Relaxed point defects in ScBiSe3 (Pnma)

Each is one defect in a periodic cell, named by the atoms that it adds and removes. Nearby atoms may have rearranged, and its site needn't be the most stable one. Unless it was free, the lattice is the bulk crystal's, which may come from another functional.

One Bi vacancy (Bi11Sc12Se36, net moment 1 μB), relaxed in r2SCAN+rVV10:
59
Lattice="-9.7946 -3.9776 0 -19.5891 -19.8879 0 -9.7946 -7.9552 13.6039" pbc="T T T"
Se -3.166 -2.987 0.341
Se -22.798 -18.908 0.413
Se -13.078 -10.843 0.386
Sc -8.167 -6.972 0.544
Sc -27.851 -22.81 0.563
Sc -18.076 -14.869 0.571
Se -19.524 -16.906 1.617
Se -9.692 -8.899 1.589
Se -9.561 -4.936 1.653
Se -25.648 -21.554 1.826
Bi -14.79 -9.076 1.831
Bi -15.029 -13.182 2.173
Se -16.556 -10.953 2.84
Se -16.82 -15.045 2.921
Se -21.656 -18.878 3.92
Se -11.864 -10.916 3.902
Se -11.866 -6.946 3.905
Bi -29.756 -24.854 4.744
Bi -10.146 -8.927 4.721
Bi -19.955 -16.889 4.766
Se -24.463 -20.876 5.226
Se -14.63 -12.93 5.249
Se -14.665 -8.901 5.197
Sc -32.807 -26.81 6.277
Sc -22.996 -18.931 6.279
Sc -13.195 -10.889 6.264
Se -27.769 -22.854 6.43
Se -17.96 -14.896 6.438
Se -8.167 -6.937 6.431
Se -31.062 -24.853 7.218
Se -21.278 -16.882 7.204
Se -11.461 -8.926 7.183
Sc -26.021 -20.889 7.316
Sc -16.245 -12.9 7.327
Sc -6.424 -4.936 7.312
Se -24.579 -22.862 8.409
Se -24.595 -18.873 8.402
Se -14.782 -10.91 8.372
Bi -29.071 -22.845 8.933
Bi -19.279 -14.893 8.886
Bi -9.47 -6.938 8.899
Se -27.334 -24.836 9.713
Se -27.352 -20.861 9.71
Se -17.55 -12.904 9.708
Se -22.42 -20.847 10.749
Se -22.361 -16.92 10.659
Se -12.517 -8.902 10.735
Bi -24.17 -18.849 11.402
Bi -14.229 -10.911 11.46
Bi -33.884 -26.836 11.568
Se -29.409 -26.835 12.074
Se -29.474 -22.896 12.071
Se -19.582 -14.871 12.059
Sc -30.889 -24.92 13.136
Sc -21.056 -16.84 13.068
Se -35.939 -28.891 13.191
Se -26.087 -20.935 13.237
Se -16.317 -12.874 13.181
Sc -11.271 -8.955 13.17
